Relaxed structures: BeCu2SiTe4

In BeCu2SiTe4, one Cu atom in 8 was replaced by Mn, Zn or Pd. All runs used one cell of 32 atoms, in which the atoms and the lattice relaxed.

BeCu2SiTe4 (I-42m), relaxed in r2SCAN+rVV10:
{"group": "I-42m", "cell": {"a": 5.789, "c": 11.822}, "sites": [["Be", "2a", 0, 0, 0], ["Cu", "4d", 0, 0.5, 0.25], ["Si", "2b", 0, 0, 0.5], ["Te", "8i", 0.2441, 0.2441, 0.8755]]}

BeCu2SiTe4 (I-42m), relaxed in HSE06:
{"group": "I-42m", "cell": {"a": 5.797, "c": 12.008}, "sites": [["Be", "2a", 0, 0, 0], ["Cu", "4d", 0, 0.5, 0.25], ["Si", "2b", 0, 0, 0.5], ["Te", "8i", 0.2451, 0.2451, 0.8779]]}

BeCu2SiTe4 (I-42m), relaxed in HISS:
{"group": "I-42m", "cell": {"a": 5.778, "c": 11.985}, "sites": [["Be", "2a", 0, 0, 0], ["Cu", "4d", 0, 0.5, 0.25], ["Si", "2b", 0, 0, 0.5], ["Te", "8i", 0.2461, 0.2461, 0.8784]]}

Mn substituting for Cu in BeCu2SiTe4 (I-42m), 1 in 8, spin-polarized, relaxed in r2SCAN:
{"group": "I-4", "cell": {"a": 8.281, "c": 23.891}, "sites": [["Be", "8g", 0.2449, 0.2514, 0.1232], ["Cu", "2a", 0, 0, 0], ["Cu", "2b", 0, 0, 0.5], ["Cu", "2c", 0, 0.5, 0.25], ["Cu", "4e", 0, 0, 0.2479], ["Cu", "4f", 0, 0.5, 0.5013], ["Mn", "2d", 0, 0.5, 0.75], ["Si", "8g", 0.2458, 0.7493, 0.1234], ["Te", "8g", 0.0077, 0.7484, 0.4385], ["Te", "8g", 0.0082, 0.2515, 0.1869], ["Te", "8g", 0.0084, 0.751, 0.9374], ["Te", "8g", 0.0091, 0.2403, 0.6841]]}

Mn substituting for Cu in BeCu2SiTe4 (I-42m), 1 in 8, spin-polarized, relaxed in PBEsol:
{"group": "I-4", "cell": {"a": 8.209, "c": 23.597}, "sites": [["Be", "8g", 0.2458, 0.251, 0.1236], ["Cu", "2a", 0, 0, 0], ["Cu", "2b", 0, 0, 0.5], ["Cu", "2c", 0, 0.5, 0.25], ["Cu", "4e", 0, 0, 0.2483], ["Cu", "4f", 0, 0.5, 0.5011], ["Mn", "2d", 0, 0.5, 0.75], ["Si", "8g", 0.2468, 0.7491, 0.1237], ["Te", "8g", 0.009, 0.2514, 0.1874], ["Te", "8g", 0.0094, 0.7487, 0.4388], ["Te", "8g", 0.0095, 0.7508, 0.9378], ["Te", "8g", 0.0102, 0.2427, 0.6853]]}

Mn substituting for Cu in BeCu2SiTe4 (I-42m), 1 in 8, spin-polarized, relaxed in r2SCAN+rVV10:
{"group": "I-4", "cell": {"a": 8.239, "c": 23.776}, "sites": [["Be", "8g", 0.2449, 0.2515, 0.1233], ["Cu", "2a", 0, 0, 0], ["Cu", "2b", 0, 0, 0.5], ["Cu", "2c", 0, 0.5, 0.25], ["Cu", "4e", 0, 0, 0.2479], ["Cu", "4f", 0, 0.5, 0.5013], ["Mn", "2d", 0, 0.5, 0.75], ["Si", "8g", 0.2461, 0.7492, 0.1234], ["Te", "8g", 0.0081, 0.2516, 0.187], ["Te", "8g", 0.0081, 0.7483, 0.4387], ["Te", "8g", 0.0087, 0.7511, 0.9375], ["Te", "8g", 0.0093, 0.2403, 0.6843]]}

Mn substituting for Cu in BeCu2SiTe4 (I-42m), 1 in 8, spin-polarized, relaxed in HSE06:
{"group": "I-4", "cell": {"a": 8.266, "c": 24.112}, "sites": [["Be", "8g", 0.2447, 0.2512, 0.1232], ["Cu", "2a", 0, 0, 0], ["Cu", "2b", 0, 0, 0.5], ["Cu", "2c", 0, 0.5, 0.25], ["Cu", "4e", 0, 0, 0.2478], ["Cu", "4f", 0, 0.5, 0.5012], ["Mn", "2d", 0, 0.5, 0.75], ["Si", "8g", 0.2449, 0.7494, 0.1233], ["Te", "8g", 0.007, 0.7483, 0.4374], ["Te", "8g", 0.0078, 0.7511, 0.9363], ["Te", "8g", 0.0082, 0.2396, 0.6826], ["Te", "8g", 0.0083, 0.2516, 0.1858]]}

Mn substituting for Cu in BeCu2SiTe4 (I-42m), 1 in 8, spin-polarized, relaxed in HISS:
{"group": "I-4", "cell": {"a": 8.243, "c": 24.077}, "sites": [["Be", "8g", 0.2443, 0.2513, 0.1232], ["Cu", "2a", 0, 0, 0], ["Cu", "2b", 0, 0, 0.5], ["Cu", "2c", 0, 0.5, 0.25], ["Cu", "4e", 0, 0, 0.2478], ["Cu", "4f", 0, 0.5, 0.5014], ["Mn", "2d", 0, 0.5, 0.75], ["Si", "8g", 0.2449, 0.7492, 0.1232], ["Te", "8g", 0.0061, 0.7481, 0.4373], ["Te", "8g", 0.0066, 0.7512, 0.9361], ["Te", "8g", 0.0071, 0.2516, 0.1855], ["Te", "8g", 0.0071, 0.2391, 0.6822]]}

Zn substituting for Cu in BeCu2SiTe4 (I-42m), 1 in 8, relaxed in r2SCAN:
{"group": "I-4", "cell": {"a": 8.292, "c": 23.72}, "sites": [["Be", "8g", 0.2463, 0.2499, 0.1235], ["Cu", "2a", 0, 0, 0], ["Cu", "2b", 0, 0, 0.5], ["Cu", "2c", 0, 0.5, 0.25], ["Cu", "4e", 0, 0, 0.2481], ["Cu", "4f", 0, 0.5, 0.0001], ["Si", "8g", 0.2453, 0.7509, 0.1247], ["Te", "8g", 0.006, 0.7501, 0.4376], ["Te", "8g", 0.0073, 0.7501, 0.9377], ["Te", "8g", 0.0108, 0.2431, 0.6856], ["Te", "8g", 0.0115, 0.2512, 0.1871], ["Zn", "2d", 0, 0.5, 0.75]]}

Zn substituting for Cu in BeCu2SiTe4 (I-42m), 1 in 8, relaxed in PBEsol:
{"group": "I-4", "cell": {"a": 8.24, "c": 23.433}, "sites": [["Be", "8g", 0.2467, 0.25, 0.1234], ["Cu", "2a", 0, 0, 0], ["Cu", "2b", 0, 0, 0.5], ["Cu", "2c", 0, 0.5, 0.25], ["Cu", "4e", 0, 0, 0.2481], ["Cu", "4f", 0, 0.5, 0.0001], ["Si", "8g", 0.2451, 0.7509, 0.1247], ["Te", "8g", 0.0076, 0.7501, 0.4381], ["Te", "8g", 0.009, 0.75, 0.9382], ["Te", "8g", 0.0121, 0.2424, 0.6858], ["Te", "8g", 0.0132, 0.2514, 0.1876], ["Zn", "2d", 0, 0.5, 0.75]]}

Zn substituting for Cu in BeCu2SiTe4 (I-42m), 1 in 8, relaxed in r2SCAN+rVV10:
{"group": "I-4", "cell": {"a": 8.256, "c": 23.589}, "sites": [["Be", "8g", 0.2464, 0.2499, 0.1234], ["Cu", "2a", 0, 0, 0], ["Cu", "2b", 0, 0, 0.5], ["Cu", "2c", 0, 0.5, 0.25], ["Cu", "4e", 0, 0, 0.2482], ["Cu", "4f", 0, 0.5, 0.0001], ["Si", "8g", 0.2452, 0.751, 0.1248], ["Te", "8g", 0.0062, 0.7501, 0.4377], ["Te", "8g", 0.0075, 0.7501, 0.9378], ["Te", "8g", 0.0112, 0.243, 0.6857], ["Te", "8g", 0.0121, 0.2513, 0.1873], ["Zn", "2d", 0, 0.5, 0.75]]}

Pd substituting for Cu in BeCu2SiTe4 (I-42m), 1 in 8, relaxed in r2SCAN:
{"group": "I-4", "cell": {"a": 8.196, "c": 24.02}, "sites": [["Be", "8g", 0.248, 0.2516, 0.1242], ["Cu", "2a", 0, 0, 0], ["Cu", "2b", 0, 0, 0.5], ["Cu", "2c", 0, 0.5, 0.25], ["Cu", "4e", 0, 0, 0.2501], ["Cu", "4f", 0, 0.5, 0.5018], ["Pd", "2d", 0, 0.5, 0.75], ["Si", "8g", 0.2473, 0.2495, 0.3756], ["Te", "8g", 0.0046, 0.2506, 0.1869], ["Te", "8g", 0.0052, 0.751, 0.9366], ["Te", "8g", 0.0066, 0.7477, 0.4385], ["Te", "8g", 0.0076, 0.2456, 0.6853]]}

Pd substituting for Cu in BeCu2SiTe4 (I-42m), 1 in 8, relaxed in PBEsol:
{"group": "I-4", "cell": {"a": 8.144, "c": 23.75}, "sites": [["Be", "8g", 0.2475, 0.2517, 0.1242], ["Cu", "2a", 0, 0, 0], ["Cu", "2b", 0, 0, 0.5], ["Cu", "2c", 0, 0.5, 0.25], ["Cu", "4e", 0, 0, 0.2498], ["Cu", "4f", 0, 0.5, 0.5019], ["Pd", "2d", 0, 0.5, 0.75], ["Si", "8g", 0.2474, 0.2494, 0.3756], ["Te", "8g", 0.0062, 0.2507, 0.1874], ["Te", "8g", 0.0072, 0.7512, 0.937], ["Te", "8g", 0.0083, 0.7476, 0.439], ["Te", "8g", 0.0097, 0.2454, 0.6857]]}

Pd substituting for Cu in BeCu2SiTe4 (I-42m), 1 in 8, relaxed in r2SCAN+rVV10:
{"group": "I-4", "cell": {"a": 8.158, "c": 23.906}, "sites": [["Be", "8g", 0.2478, 0.2517, 0.1242], ["Cu", "2a", 0, 0, 0], ["Cu", "2b", 0, 0, 0.5], ["Cu", "2c", 0, 0.5, 0.25], ["Cu", "4e", 0, 0, 0.25], ["Cu", "4f", 0, 0.5, 0.5019], ["Pd", "2d", 0, 0.5, 0.75], ["Si", "8g", 0.2472, 0.2495, 0.3756], ["Te", "8g", 0.005, 0.2506, 0.187], ["Te", "8g", 0.0056, 0.7511, 0.9367], ["Te", "8g", 0.007, 0.7476, 0.4386], ["Te", "8g", 0.0081, 0.2454, 0.6853]]}
